Relaxed structures from a DFT study of these cases:
- Mo(CO)6 adsorbed on a full inhibitor layer of 2,2,6,6-tetramethyl-3,5-heptanedione (enol) (bound by Hthd + NH2* → C11H19O2* + NH3; 1.7 per nm²) on amorphous Si3N4 with 4.3 NH2 and 4.3 NH per nm²
- the reaction [C11H19O2]* + Mo(CO)6 → [C11H19O2]Mo(CO)5* + CO at a full inhibitor layer of 2,2,6,6-tetramethyl-3,5-heptanedione (enol) (bound by Hthd + NH2* → C11H19O2* + NH3; 1.7 per nm²) on amorphous Si3N4 with 4.3 NH2 and 4.3 NH per nm²
- the reaction Mo(CO)6 → MoC6O6(NH2)* (in which the surface's Si-N bond parts, with what it took from the surface in brackets) at a full inhibitor layer of 2,2,6,6-tetramethyl-3,5-heptanedione (enol) (bound by Hthd + NH2* → C11H19O2* + NH3; 1.7 per nm²) on amorphous Si3N4 with 4.3 NH2 and 4.3 NH per nm²
- the reaction Mo(CO)6 → Mo(CO)5* + CO at a full inhibitor layer of 2,2,6,6-tetramethyl-3,5-heptanedione (enol) (bound by Hthd + NH2* → C11H19O2* + NH3; 1.7 per nm²) on amorphous Si3N4 with 4.3 NH2 and 4.3 NH per nm²
- Mo(CO)6 adsorbed on a full inhibitor layer of 2,2,6,6-tetramethyl-3,5-heptanedione (enol) (bound by Hthd + NH2* → C11H19O2* + NH3; 1.7 per nm²), less one molecule per cell, on amorphous Si3N4 with 4.3 NH2 and 4.3 NH per nm²
- the reaction Mo(CO)6 → Mo(CO)5* + CO at a full inhibitor layer of 2,2,6,6-tetramethyl-3,5-heptanedione (enol) (bound by Hthd + NH2* → C11H19O2* + NH3; 1.7 per nm²), less one molecule per cell, on amorphous Si3N4 with 4.3 NH2 and 4.3 NH per nm²
- the reaction Mo(CO)6 → MoC6O6(NH2)* (in which the surface's Si-N bond parts, with what it took from the surface in brackets) at a full inhibitor layer of 2,2,6,6-tetramethyl-3,5-heptanedione (enol) (bound by Hthd + NH2* → C11H19O2* + NH3; 1.7 per nm²), less one molecule per cell, on amorphous Si3N4 with 4.3 NH2 and 4.3 NH per nm²
- the reaction [C11H19O2]* + Mo(CO)6 → [C11H19O2]Mo(CO)5* + CO at a full inhibitor layer of 2,2,6,6-tetramethyl-3,5-heptanedione (enol) (bound by Hthd + NH2* → C11H19O2* + NH3; 1.7 per nm²), less one molecule per cell, on amorphous Si3N4 with 4.3 NH2 and 4.3 NH per nm²

They can include metastable forms and reference structures, such as a clean host or a free molecule. Learned potentials proposed many of the starting structures, and made any amorphous part.

A slab (C17H45MoN45O8Si31), relaxed in r2SCAN+rVV10 with the first 39 atoms held:
147
Lattice="10.7284 0 0 0.5929 10.8538 0 0 0 27.5" pbc="T T F"
H 2.188 4.547 6
H 5.754 2.33 6.18
H 10.494 4.261 6.169
H 3.997 7.335 6.398
H 6.981 8.052 6.417
H 3.483 2.948 6.589
H 6.258 10.457 6.727
H 5.228 4.859 6.786
Si 1.007 4.577 6.898
H 1.956 8.568 7.009
H 10.335 1.802 7.178
N 3.734 6.919 7.282
Si 5.192 1.868 7.478
N 3.711 2.662 7.536
N 8.811 6.255 7.483
H 2.967 10.382 7.474
N 5.474 0.144 7.553
H 8.732 0.884 7.605
H 11.187 8.916 7.608
N 0.959 6.191 7.706
Si 7.428 7.49 7.714
N 8.138 0.096 7.828
Si 4.791 5.75 7.882
Si 2.231 7.385 7.867
N 10.335 8.554 8.019
N 1.193 3.546 8.275
Si 10.277 6.88 8.401
N 3.258 10.443 8.433
Si 10.619 2.415 8.501
N 6.178 6.616 8.522
Si 6.697 0.455 8.707
N 6.376 2.136 8.839
Si 2.889 3.427 8.774
Si 9.291 9.658 8.783
Si 8.696 4.95 8.914
N 7.897 8.588 8.904
N 9.094 3.269 8.985
N 3.942 4.813 9.137
N 2.371 7.853 9.543
Si 2.254 0.796 9.613
N 0.533 1.136 9.561
Si 3.472 9.262 9.64
Si 7.499 3.028 9.849
N 9.786 5.98 9.783
N 7.279 4.748 9.905
N 3.067 2.264 10.002
N 4.973 8.642 9.99
Si 6.622 8.932 10.005
Si 6.404 6.2 10.215
N 7.1 10.532 10.34
N 9.649 10.514 10.307
Si 3.926 5.073 10.828
N 3.393 10.565 10.815
Si 10.526 0.258 10.898
Si 2.006 7.063 11.112
N 6.936 7.639 11.142
N 4.997 6.274 11.226
N 2.311 5.33 11.291
Si 10.045 5.751 11.433
N 7.794 2.456 11.467
Si 8.429 10.291 11.493
Si 3.647 2.442 11.627
N 4.645 3.772 11.608
Si 4.788 7.947 11.63
N 0.958 9.673 11.624
N 0.413 7.034 11.748
N 10.512 4.109 11.758
N 3.083 8.012 12.142
N 4.718 1.248 12.241
N 10.48 1.353 12.27
Si 9.439 2.779 12.275
N 8.976 8.808 12.307
Si 4.328 10.702 12.28
Si 1.417 4.245 12.368
Si 10.646 8.542 12.411
Si 6.445 1.725 12.532
H 5.102 3.998 12.488
N 8.764 6.04 12.533
Si 7.899 7.49 12.549
N 2.204 2.699 12.592
N 5.224 9.288 12.693
Si 2.136 9.342 12.848
H 6.185 9.594 12.838
N 7.243 0.243 12.865
H 8.43 5.258 13.085
Si 1.256 1.383 13.224
N 2.899 10.825 13.333
H 7.744 0.135 13.746
N 6.272 2.813 13.83
N 9.098 3.211 13.919
N 0.863 8.753 13.874
N 1.247 4.882 13.973
H 0.828 5.804 14
N 6.963 7.401 13.982
H 7.106 3.279 14.173
H 6.29 8.117 14.21
H 9.885 3.738 14.295
H 8.988 2.39 14.513
H 5.593 2.601 14.543
H 2.111 4.912 14.497
H 0.992 8.05 14.588
O 4.339 5.105 14.67
O 0.831 1.746 14.788
H 7.486 7.121 14.798
H 3.303 2.477 14.918
O 9.042 0.493 15.165
H 3.821 0.876 15.461
H 8.072 9.256 15.53
C 4.609 5.506 15.703
C 3.505 1.863 15.798
C 1.07 1.212 15.987
O 4.765 9.152 16.045
C 9.584 0.029 16.165
H 1.546 3.787 16.284
H 10.169 8.081 16.339
H 4.326 2.32 16.36
H 7.43 10.628 16.428
C 8.003 9.704 16.523
C 0.197 0.372 16.595
C 4.91 8.155 16.58
C 2.281 1.777 16.716
O 8.16 5.886 16.796
C 1.871 3.2 17.144
C 7.065 6.087 17.055
C 9.386 9.958 17.107
H 7.453 9.024 17.18
C 10.126 8.627 17.284
Mo 5.083 6.333 17.524
H 2.724 3.694 17.613
H 11.146 8.769 17.642
H 1.088 10.848 17.56
H 3.449 10.782 17.716
H 1.053 3.168 17.867
C 2.655 0.973 17.962
C 3.092 6.446 18.024
H 9.601 8.003 18.012
O 1.987 6.493 18.305
H 8.172 0.78 18.358
H 3.56 1.396 18.402
C 5.198 4.51 18.454
C 9.231 10.652 18.471
H 1.875 1.01 18.724
O 5.276 3.495 18.973
H 10.186 10.785 18.981
H 8.589 10.046 19.115
C 5.611 7.305 19.254
O 5.921 7.872 20.196

A slab (C17H45MoN45O8Si31), relaxed in r2SCAN+rVV10 with the first 39 atoms held:
147
Lattice="10.7284 0 0 0.5929 10.8538 0 0 0 27.5" pbc="T T F"
H 2.188 4.547 6
H 5.754 2.33 6.18
H 10.494 4.261 6.169
H 3.997 7.335 6.398
H 6.981 8.052 6.417
H 3.483 2.948 6.589
H 6.258 10.457 6.727
H 5.228 4.859 6.786
Si 1.007 4.577 6.898
H 1.956 8.568 7.009
H 10.335 1.802 7.178
N 3.734 6.919 7.282
Si 5.192 1.868 7.478
N 3.711 2.662 7.536
N 8.811 6.255 7.483
H 2.967 10.382 7.474
N 5.474 0.144 7.553
H 8.732 0.884 7.605
H 11.187 8.916 7.608
N 0.959 6.191 7.706
Si 7.428 7.49 7.714
N 8.138 0.096 7.828
Si 4.791 5.75 7.882
Si 2.231 7.385 7.867
N 10.335 8.554 8.019
N 1.193 3.546 8.275
Si 10.277 6.88 8.401
N 3.258 10.443 8.433
Si 10.619 2.415 8.501
N 6.178 6.616 8.522
Si 6.697 0.455 8.707
N 6.376 2.136 8.839
Si 2.889 3.427 8.774
Si 9.291 9.658 8.783
Si 8.696 4.95 8.914
N 7.897 8.588 8.904
N 9.094 3.269 8.985
N 3.942 4.813 9.137
N 2.371 7.853 9.543
Si 2.25 0.795 9.613
N 0.528 1.132 9.561
Si 3.473 9.262 9.639
Si 7.499 3.029 9.847
N 9.788 5.979 9.781
N 7.275 4.745 9.895
N 3.063 2.264 10.002
N 4.974 8.639 9.994
Si 6.625 8.927 10.007
Si 6.414 6.202 10.216
N 7.097 10.53 10.343
N 9.645 10.504 10.315
Si 3.928 5.08 10.829
N 3.391 10.563 10.815
Si 10.522 0.253 10.902
Si 1.996 7.067 11.115
N 6.968 7.631 11.124
N 5.007 6.275 11.239
N 2.311 5.337 11.293
Si 10.038 5.745 11.429
N 7.794 2.458 11.466
Si 8.422 10.289 11.502
Si 3.642 2.444 11.627
N 4.64 3.775 11.608
Si 4.776 7.951 11.63
N 0.95 9.667 11.631
N 10.515 4.108 11.758
N 0.401 7.034 11.756
N 3.077 8.013 12.144
N 4.716 1.252 12.24
N 10.479 1.352 12.271
Si 9.44 2.78 12.275
N 8.961 8.814 12.347
Si 4.327 10.704 12.28
Si 1.418 4.248 12.371
Si 10.636 8.542 12.43
Si 6.443 1.732 12.529
H 5.096 3.993 12.491
N 8.726 6.005 12.496
N 2.203 2.701 12.594
Si 7.904 7.478 12.556
N 5.222 9.288 12.692
H 6.183 9.592 12.836
N 7.238 0.251 12.871
Si 2.131 9.342 12.854
Si 1.255 1.384 13.227
H 8.552 5.28 13.184
N 2.898 10.826 13.331
H 7.736 0.14 13.753
N 6.277 2.833 13.824
N 9.109 3.208 13.924
N 0.864 8.757 13.882
N 1.242 4.882 13.975
H 0.849 5.815 14.008
N 7.035 7.414 14.037
H 7.133 3.262 14.165
H 6.694 6.484 14.248
H 6.289 8.077 14.2
H 9.905 3.723 14.299
H 9.001 2.383 14.514
H 2.095 4.878 14.517
H 5.628 2.588 14.557
H 0.978 8.083 14.624
O 4.282 5.052 14.75
O 0.841 1.742 14.795
H 3.346 2.39 14.907
O 9.042 0.493 15.175
H 3.848 0.785 15.456
H 7.906 9.375 15.615
C 3.54 1.777 15.789
C 4.643 5.411 15.774
C 1.092 1.167 15.976
H 9.926 8.051 16.121
O 4.831 9.014 16.114
C 9.594 0 16.156
H 1.625 3.737 16.296
H 4.364 2.227 16.351
O 8.325 5.672 16.537
C 0.223 0.31 16.566
C 5.06 8.022 16.629
C 7.96 9.805 16.616
H 7.463 10.778 16.601
C 2.316 1.705 16.706
C 7.262 5.917 16.866
C 1.936 3.133 17.149
C 10.05 8.53 17.095
C 9.401 9.92 17.095
H 11.116 8.574 17.331
H 7.413 9.15 17.298
Mo 5.323 6.192 17.534
H 1.129 10.75 17.511
H 2.8 3.603 17.626
H 3.462 10.695 17.687
H 9.568 7.899 17.846
C 2.678 0.884 17.945
H 1.116 3.112 17.87
C 3.404 6.349 18.239
H 3.588 1.293 18.389
C 5.47 4.34 18.403
H 8.455 0.674 18.531
C 9.407 10.496 18.521
O 2.334 6.43 18.63
H 1.897 0.923 18.705
O 5.538 3.304 18.879
H 10.397 10.475 18.977
H 8.741 9.901 19.15
C 6.065 7.134 19.207
O 6.497 7.685 20.109

A slab (C17H45MoN45O8Si31), relaxed in r2SCAN+rVV10 with the first 39 atoms held:
147
Lattice="10.7284 0 0 0.5929 10.8538 0 0 0 27.5" pbc="T T F"
H 2.188 4.547 6
H 5.754 2.33 6.18
H 10.494 4.261 6.169
H 3.997 7.335 6.398
H 6.981 8.052 6.417
H 3.483 2.948 6.589
H 6.258 10.457 6.727
H 5.228 4.859 6.786
Si 1.007 4.577 6.898
H 1.956 8.568 7.009
H 10.335 1.802 7.178
N 3.734 6.919 7.282
Si 5.192 1.868 7.478
N 3.711 2.662 7.536
N 8.811 6.255 7.483
H 2.967 10.382 7.474
N 5.474 0.144 7.553
H 8.732 0.884 7.605
H 11.187 8.916 7.608
N 0.959 6.191 7.706
Si 7.428 7.49 7.714
N 8.138 0.096 7.828
Si 4.791 5.75 7.882
Si 2.231 7.385 7.867
N 10.335 8.554 8.019
N 1.193 3.546 8.275
Si 10.277 6.88 8.401
N 3.258 10.443 8.433
Si 10.619 2.415 8.501
N 6.178 6.616 8.522
Si 6.697 0.455 8.707
N 6.376 2.136 8.839
Si 2.889 3.427 8.774
Si 9.291 9.658 8.783
Si 8.696 4.95 8.914
N 7.897 8.588 8.904
N 9.094 3.269 8.985
N 3.942 4.813 9.137
N 2.371 7.853 9.543
Si 2.254 0.796 9.612
N 0.533 1.136 9.56
Si 3.473 9.262 9.64
Si 7.498 3.028 9.849
N 9.786 5.98 9.784
N 7.279 4.748 9.905
N 3.069 2.264 10.002
N 4.974 8.641 9.992
Si 6.623 8.932 10.006
Si 6.404 6.201 10.216
N 7.1 10.533 10.34
N 9.648 10.515 10.306
Si 3.925 5.073 10.828
N 3.394 10.564 10.816
Si 10.525 0.259 10.896
Si 2.005 7.063 11.111
N 6.937 7.639 11.143
N 4.997 6.273 11.227
N 2.309 5.33 11.288
Si 10.044 5.752 11.435
N 7.792 2.456 11.467
Si 8.429 10.291 11.493
Si 3.647 2.442 11.627
N 4.644 3.773 11.61
Si 4.786 7.947 11.631
N 0.958 9.674 11.621
N 0.413 7.035 11.749
N 10.511 4.109 11.76
N 3.081 8.012 12.142
N 4.718 1.248 12.241
N 10.478 1.353 12.269
Si 9.437 2.779 12.277
N 8.975 8.808 12.306
Si 4.329 10.702 12.28
Si 1.417 4.245 12.367
Si 10.645 8.544 12.41
Si 6.445 1.726 12.534
H 5.1 4 12.489
N 8.765 6.041 12.536
N 2.203 2.698 12.591
Si 7.9 7.491 12.551
N 5.223 9.287 12.695
Si 2.135 9.343 12.846
H 6.185 9.591 12.84
N 7.244 0.244 12.866
H 8.432 5.259 13.09
Si 1.254 1.382 13.222
N 2.899 10.826 13.332
H 7.74 0.13 13.748
N 6.271 2.81 13.833
N 9.098 3.211 13.921
N 0.863 8.756 13.873
N 1.255 4.882 13.973
H 0.848 5.81 14.002
N 6.966 7.405 13.985
H 7.098 3.285 14.179
H 6.283 8.111 14.216
H 9.888 3.73 14.299
H 8.977 2.391 14.515
H 5.585 2.602 14.541
H 2.121 4.9 14.494
H 0.991 8.055 14.587
O 4.345 5.092 14.696
O 0.825 1.743 14.786
H 7.482 7.112 14.8
H 3.309 2.463 14.906
O 9.03 0.484 15.195
H 3.824 0.864 15.455
H 8.022 9.288 15.58
C 4.616 5.497 15.727
C 3.509 1.853 15.789
C 1.074 1.203 15.98
O 4.811 9.143 16.081
C 9.593 0.008 16.177
H 10.123 8.052 16.234
H 4.33 2.31 16.349
H 1.539 3.776 16.267
C 0.212 0.352 16.589
C 4.942 8.142 16.611
C 8.012 9.697 16.592
H 7.447 10.631 16.564
C 2.285 1.77 16.706
O 8.166 5.86 16.786
C 1.874 3.195 17.127
C 7.075 6.061 17.059
C 9.424 9.91 17.117
C 10.157 8.567 17.197
H 7.487 8.998 17.249
Mo 5.101 6.315 17.547
H 0.475 8.69 17.481
H 1.119 10.822 17.546
H 2.73 3.696 17.584
H 3.464 10.785 17.714
H 1.064 3.166 17.858
H 9.682 7.925 17.941
C 2.661 0.974 17.956
C 3.11 6.437 18.047
O 2.005 6.486 18.332
H 3.56 1.405 18.398
H 8.306 0.684 18.474
C 5.21 4.484 18.46
C 9.342 10.54 18.518
H 1.877 1.008 18.714
O 5.284 3.464 18.97
H 10.319 10.622 18.995
H 8.711 9.918 19.157
C 5.639 7.267 19.285
O 5.956 7.818 20.234

A slab (C11H45N45O2Si31), relaxed in r2SCAN+rVV10 with the first 39 atoms held:
134
Lattice="10.7284 0 0 0.5929 10.8538 0 0 0 27.5" pbc="T T F"
H 2.188 4.547 6
H 5.754 2.33 6.18
H 10.494 4.261 6.169
H 3.997 7.335 6.398
H 6.981 8.052 6.417
H 3.483 2.948 6.589
H 6.258 10.457 6.727
H 5.228 4.859 6.786
Si 1.007 4.577 6.898
H 1.956 8.568 7.009
H 10.335 1.802 7.178
N 3.734 6.919 7.282
Si 5.192 1.868 7.478
N 3.711 2.662 7.536
N 8.811 6.255 7.483
H 2.967 10.382 7.474
N 5.474 0.144 7.553
H 8.732 0.884 7.605
H 11.187 8.916 7.608
N 0.959 6.191 7.706
Si 7.428 7.49 7.714
N 8.138 0.096 7.828
Si 4.791 5.75 7.882
Si 2.231 7.385 7.867
N 10.335 8.554 8.019
N 1.193 3.546 8.275
Si 10.277 6.88 8.401
N 3.258 10.443 8.433
Si 10.619 2.415 8.501
N 6.178 6.616 8.522
Si 6.697 0.455 8.707
N 6.376 2.136 8.839
Si 2.889 3.427 8.774
Si 9.291 9.658 8.783
Si 8.696 4.95 8.914
N 7.897 8.588 8.904
N 9.094 3.269 8.985
N 3.942 4.813 9.137
N 2.371 7.853 9.543
Si 2.252 0.796 9.612
N 0.532 1.136 9.559
Si 3.472 9.261 9.639
Si 7.499 3.03 9.848
N 9.788 5.978 9.785
N 7.278 4.749 9.903
N 3.063 2.265 10.004
N 4.974 8.642 9.991
Si 6.622 8.933 10.005
Si 6.405 6.202 10.217
N 7.096 10.533 10.338
N 9.643 10.516 10.307
Si 3.924 5.075 10.826
N 3.393 10.564 10.814
Si 10.521 0.259 10.895
Si 2.005 7.064 11.109
N 6.931 7.644 11.149
N 4.997 6.272 11.224
N 2.307 5.331 11.281
Si 10.045 5.755 11.438
N 7.794 2.466 11.468
Si 8.422 10.292 11.493
Si 3.639 2.44 11.63
N 4.63 3.775 11.618
Si 4.793 7.946 11.631
N 0.956 9.674 11.615
N 10.518 4.117 11.777
N 0.414 7.037 11.75
N 3.084 8.011 12.136
N 4.715 1.25 12.24
N 10.474 1.354 12.266
Si 9.439 2.783 12.277
N 8.97 8.811 12.312
Si 4.33 10.701 12.278
Si 1.427 4.248 12.374
Si 10.642 8.547 12.408
Si 6.439 1.733 12.529
H 5.1 3.996 12.493
N 8.761 6.044 12.534
N 2.198 2.692 12.598
Si 7.892 7.492 12.565
N 5.222 9.288 12.699
Si 2.137 9.34 12.837
N 7.234 0.249 12.861
H 6.182 9.588 12.857
H 8.432 5.259 13.084
Si 1.248 1.374 13.221
N 2.897 10.822 13.327
H 7.753 0.158 13.734
N 6.262 2.83 13.823
N 9.099 3.218 13.921
N 0.865 8.76 13.865
N 1.328 4.888 13.986
H 1 5.846 14.024
N 6.96 7.394 13.993
H 7.098 3.294 14.161
H 6.224 8.037 14.239
H 9.885 3.743 14.299
H 8.982 2.399 14.515
H 2.196 4.828 14.505
H 5.605 2.598 14.552
H 0.991 8.068 14.589
O 0.819 1.706 14.796
H 7.383 6.97 14.803
H 3.327 2.3 14.934
O 9.027 0.49 15.088
H 7.706 9.654 15.437
H 3.817 0.686 15.459
H 9.661 8.115 15.688
C 3.51 1.673 15.808
C 1.048 1.089 15.959
C 10.125 10.809 16.071
H 1.611 3.634 16.343
H 4.329 2.112 16.385
C 0.156 0.231 16.52
C 7.815 9.939 16.483
H 6.834 0.099 16.597
C 2.275 1.589 16.712
C 9.784 8.419 16.73
C 9.272 9.852 16.932
H 10.841 8.328 16.993
H 7.204 9.264 17.088
C 1.908 3.01 17.186
H 9.215 7.733 17.363
H 1.042 10.64 17.457
H 3.398 10.543 17.634
H 2.772 3.465 17.679
C 2.619 0.725 17.925
H 1.081 2.977 17.898
H 3.527 1.113 18.392
C 9.365 10.228 18.418
H 8.534 0.429 18.577
H 1.831 0.743 18.679
H 10.353 10.034 18.838
H 8.646 9.631 18.985

A slab (C17H45MoN45O8Si31), relaxed in r2SCAN+rVV10 with the first 39 atoms held:
147
Lattice="10.7284 0 0 0.5929 10.8538 0 0 0 27.5" pbc="T T F"
H 2.188 4.547 6
H 5.754 2.33 6.18
H 10.494 4.261 6.169
H 3.997 7.335 6.398
H 6.981 8.052 6.417
H 3.483 2.948 6.589
H 6.258 10.457 6.727
H 5.228 4.859 6.786
Si 1.007 4.577 6.898
H 1.956 8.568 7.009
H 10.335 1.802 7.178
N 3.734 6.919 7.282
Si 5.192 1.868 7.478
N 3.711 2.662 7.536
N 8.811 6.255 7.483
H 2.967 10.382 7.474
N 5.474 0.144 7.553
H 8.732 0.884 7.605
H 11.187 8.916 7.608
N 0.959 6.191 7.706
Si 7.428 7.49 7.714
N 8.138 0.096 7.828
Si 4.791 5.75 7.882
Si 2.231 7.385 7.867
N 10.335 8.554 8.019
N 1.193 3.546 8.275
Si 10.277 6.88 8.401
N 3.258 10.443 8.433
Si 10.619 2.415 8.501
N 6.178 6.616 8.522
Si 6.697 0.455 8.707
N 6.376 2.136 8.839
Si 2.889 3.427 8.774
Si 9.291 9.658 8.783
Si 8.696 4.95 8.914
N 7.897 8.588 8.904
N 9.094 3.269 8.985
N 3.942 4.813 9.137
N 2.371 7.853 9.543
Si 2.254 0.797 9.608
N 0.536 1.136 9.553
Si 3.473 9.263 9.638
Si 7.498 3.026 9.849
N 9.77 5.992 9.789
N 7.281 4.748 9.909
N 3.069 2.26 9.993
N 4.978 8.639 9.991
Si 6.628 8.93 10.012
Si 6.41 6.198 10.222
N 7.106 10.53 10.34
N 9.661 10.521 10.298
Si 3.934 5.069 10.829
N 3.396 10.566 10.809
Si 10.539 0.261 10.897
Si 2.008 7.059 11.116
N 5.004 6.274 11.24
N 6.947 7.637 11.168
N 2.324 5.331 11.307
Si 10.033 5.756 11.439
N 7.797 2.443 11.459
Si 8.445 10.304 11.482
Si 3.651 2.444 11.614
N 4.679 3.752 11.556
Si 4.768 7.953 11.624
N 0.973 9.676 11.619
N 10.504 4.118 11.749
N 0.411 7.034 11.739
N 3.082 8.016 12.145
N 4.717 1.245 12.23
N 10.493 1.362 12.259
Si 9.442 2.778 12.263
N 9.005 8.822 12.29
Si 4.315 10.711 12.28
H 5.134 3.961 12.439
Si 1.41 4.252 12.38
Si 10.668 8.545 12.405
Si 6.444 1.714 12.523
N 2.211 2.711 12.575
N 8.751 6.054 12.566
Si 7.935 7.526 12.56
N 5.229 9.297 12.683
H 6.187 9.649 12.697
N 7.237 0.228 12.86
Si 2.137 9.349 12.862
Si 1.265 1.4 13.226
H 8.478 5.281 13.167
N 2.9 10.833 13.331
H 7.787 0.169 13.72
N 6.284 2.787 13.824
N 9.092 3.224 13.895
N 0.866 8.75 13.87
N 1.167 4.864 13.975
H 0.611 5.706 14.041
H 6.362 8.429 14.023
N 7.146 7.782 14.146
H 7.097 3.291 14.159
O 4.09 4.82 14.23
H 9.9 3.704 14.293
H 8.923 2.416 14.492
H 5.586 2.608 14.529
H 1.991 4.966 14.549
H 0.998 8.068 14.603
C 4.99 5.393 14.664
H 7.835 8.314 14.676
O 0.876 1.779 14.785
H 3.35 2.416 14.913
O 9.162 0.476 15.001
H 3.883 0.83 15.498
H 7.59 10.113 15.653
C 3.552 1.824 15.807
Mo 6.145 6.509 15.891
C 4.504 7.714 15.871
O 3.562 8.368 15.906
C 1.11 1.208 15.973
H 9.481 8.375 15.974
C 9.589 0.132 16.103
C 7.945 5.513 16.057
H 1.616 3.766 16.313
O 8.976 5.073 16.29
H 4.36 2.306 16.366
C 0.207 0.386 16.56
H 7.017 0.726 16.609
C 7.805 10.505 16.649
C 2.322 1.741 16.716
C 9.651 8.769 16.981
C 9.251 10.251 17.077
C 1.92 3.161 17.168
H 10.715 8.645 17.199
C 5.382 5.333 17.252
H 7.109 10.064 17.359
H 0.471 0.003 17.532
C 6.639 7.526 17.574
H 2.763 3.638 17.667
H 9.092 8.168 17.697
H 3.47 10.718 17.675
C 2.683 0.905 17.944
H 1.081 3.113 17.865
O 4.968 4.612 18.055
H 3.588 1.316 18.396
C 9.414 10.725 18.528
H 8.696 0.953 18.608
O 6.711 7.965 18.635
H 1.901 0.932 18.705
H 10.384 10.459 18.949
H 8.651 10.248 19.146
C 8.037 3.896 19.286
O 8.074 5.017 19.388

A slab (C16H45MoN45O7Si31), relaxed in r2SCAN+rVV10 with the first 39 atoms held:
145
Lattice="10.7284 0 0 0.5929 10.8538 0 0 0 27.5" pbc="T T F"
H 2.188 4.547 6
H 5.754 2.33 6.18
H 10.494 4.261 6.169
H 3.997 7.335 6.398
H 6.981 8.052 6.417
H 3.483 2.948 6.589
H 6.258 10.457 6.727
H 5.228 4.859 6.786
Si 1.007 4.577 6.898
H 1.956 8.568 7.009
H 10.335 1.802 7.178
N 3.734 6.919 7.282
Si 5.192 1.868 7.478
N 3.711 2.662 7.536
N 8.811 6.255 7.483
H 2.967 10.382 7.474
N 5.474 0.144 7.553
H 8.732 0.884 7.605
H 11.187 8.916 7.608
N 0.959 6.191 7.706
Si 7.428 7.49 7.714
N 8.138 0.096 7.828
Si 4.791 5.75 7.882
Si 2.231 7.385 7.867
N 10.335 8.554 8.019
N 1.193 3.546 8.275
Si 10.277 6.88 8.401
N 3.258 10.443 8.433
Si 10.619 2.415 8.501
N 6.178 6.616 8.522
Si 6.697 0.455 8.707
N 6.376 2.136 8.839
Si 2.889 3.427 8.774
Si 9.291 9.658 8.783
Si 8.696 4.95 8.914
N 7.897 8.588 8.904
N 9.094 3.269 8.985
N 3.942 4.813 9.137
N 2.371 7.853 9.543
Si 2.254 0.797 9.608
N 0.536 1.135 9.553
Si 3.473 9.263 9.638
Si 7.498 3.026 9.849
N 9.77 5.993 9.789
N 7.281 4.748 9.908
N 3.069 2.26 9.993
N 4.978 8.638 9.992
Si 6.628 8.929 10.012
Si 6.41 6.198 10.222
N 7.105 10.53 10.34
N 9.66 10.52 10.299
Si 3.934 5.069 10.829
N 3.397 10.565 10.81
Si 10.538 0.262 10.897
Si 2.008 7.06 11.116
N 5.004 6.274 11.241
N 6.948 7.637 11.168
N 2.324 5.332 11.307
Si 10.034 5.756 11.438
N 7.797 2.444 11.458
Si 8.444 10.303 11.483
Si 3.651 2.444 11.614
N 4.68 3.752 11.555
Si 4.768 7.953 11.625
N 0.972 9.676 11.62
N 10.506 4.117 11.744
N 0.412 7.033 11.74
N 3.082 8.017 12.146
N 4.718 1.245 12.231
N 10.492 1.363 12.259
Si 9.443 2.78 12.262
N 9.003 8.822 12.292
Si 4.316 10.711 12.281
H 5.135 3.962 12.438
Si 1.411 4.253 12.378
Si 10.667 8.545 12.405
Si 6.445 1.715 12.522
N 2.211 2.711 12.575
N 8.751 6.051 12.563
Si 7.936 7.522 12.561
N 5.229 9.296 12.685
H 6.188 9.647 12.701
N 7.237 0.228 12.859
Si 2.136 9.349 12.862
Si 1.265 1.4 13.225
H 8.487 5.281 13.172
N 2.9 10.834 13.331
H 7.789 0.173 13.718
N 6.285 2.789 13.823
N 9.094 3.235 13.891
N 0.866 8.751 13.87
N 1.163 4.866 13.973
H 0.633 5.726 14.027
H 6.38 8.43 14.036
N 7.149 7.765 14.149
H 7.096 3.297 14.154
O 4.078 4.819 14.222
H 9.903 3.714 14.287
H 8.919 2.433 14.494
H 5.587 2.611 14.528
H 1.985 4.95 14.553
H 0.998 8.072 14.606
C 4.965 5.4 14.67
H 7.849 8.273 14.689
O 0.878 1.783 14.784
H 3.338 2.44 14.922
O 9.165 0.487 14.989
H 3.885 0.855 15.499
H 7.594 10.111 15.622
C 3.545 1.845 15.813
Mo 6.111 6.519 15.899
C 4.488 7.748 15.856
O 3.544 8.4 15.89
C 1.107 1.211 15.972
H 9.496 8.389 15.958
C 9.586 0.14 16.092
C 7.845 5.424 16.13
H 1.6 3.77 16.331
H 4.348 2.331 16.375
O 8.81 4.884 16.425
C 0.203 0.388 16.556
H 7.007 0.727 16.571
C 7.798 10.507 16.617
C 2.315 1.745 16.72
C 9.647 8.779 16.969
C 9.241 10.26 17.06
C 1.9 3.159 17.182
H 10.708 8.658 17.204
C 5.307 5.384 17.27
H 7.098 10.067 17.323
H 0.462 0.004 17.527
C 6.627 7.54 17.574
H 2.736 3.637 17.692
H 9.078 8.174 17.674
H 3.469 10.719 17.667
C 2.679 0.903 17.943
H 1.055 3.1 17.871
O 4.869 4.692 18.085
H 3.584 1.314 18.396
C 9.391 10.739 18.51
H 8.67 0.968 18.584
O 6.715 7.976 18.636
H 1.899 0.923 18.705
H 10.359 10.48 18.94
H 8.624 10.263 19.124
